Relaxed crystal structures

NaCo2As3O10 (P-1), relaxed in r2SCAN+U:
{"group": "P-1", "cell": {"a": 6.789, "b": 7.842, "c": 8.735, "alpha": 108.27, "beta": 108.23, "gamma": 100.18}, "sites": [["Na", "2i", 0.2458, 0.2019, 0.0512], ["Co", "2i", 0.0482, 0.8509, 0.362], ["Co", "2i", 0.3948, 0.67, 0.5615], ["As", "2i", 0.0416, 0.2434, 0.3293], ["As", "2i", 0.2651, 0.573, 0.8792], ["As", "2i", 0.4879, 0.1242, 0.7099], ["O", "2i", 0.0113, 0.0171, 0.2224], ["O", "2i", 0.0701, 0.698, 0.5224], ["O", "2i", 0.1023, 0.7192, 0.86], ["O", "2i", 0.125, 0.377, 0.8761], ["O", "2i", 0.2297, 0.1006, 0.5864], ["O", "2i", 0.2941, 0.384, 0.3922], ["O", "2i", 0.3409, 0.7873, 0.3691], ["O", "2i", 0.4067, 0.5698, 0.7564], ["O", "2i", 0.4713, 0.7039, 0.0873], ["O", "2i", 0.4735, 0.0625, 0.2472]]}

Li2CoO3 (P21/m), relaxed in r2SCAN+U:
{"group": "P2_1/m", "cell": {"a": 4.842, "b": 8.422, "c": 4.956, "beta": 109.01}, "sites": [["Co", "4f", 0.2492, 0.4158, 0.0049], ["Li", "2e", 0.7478, 0.25, 0.005], ["Li", "2e", 0.2556, 0.25, 0.5009], ["Li", "4f", 0.2545, 0.9125, 0.5038], ["O", "2e", 0.4765, 0.25, 0.2346], ["O", "2e", 0.0417, 0.25, 0.7818], ["O", "4f", 0.5018, 0.5719, 0.2201], ["O", "4f", -0.0105, 0.5713, 0.7757]]}

Sr3MgCoO6 (Cmcm), relaxed in r2SCAN+U:
{"group": "Cmcm", "cell": {"a": 5.448, "b": 20.11, "c": 5.443}, "sites": [["Sr", "4c", 0, 0.7506, 0.25], ["Sr", "4c", 0, 0.9319, 0.25], ["Sr", "4c", 0, 0.5704, 0.25], ["Mg", "4c", 0, 0.1471, 0.25], ["Co", "4c", 0, 0.3508, 0.25], ["O", "4c", 0, 0.4435, 0.25], ["O", "4c", 0, 0.0516, 0.25], ["O", "16h", 0.2375, 0.334, 0.0111]]}

Sr3MgCoO6 (R-3c), relaxed in r2SCAN+U:
{"group": "R-3c", "cell": {"a": 9.63, "c": 10.758}, "sites": [["Sr", "18e", 0.3703, 0, 0.25], ["Co", "6a", 0, 0, 0.25], ["Mg", "6b", 0, 0, 0], ["O", "36f", 0.168, 0.0182, 0.1244]]}
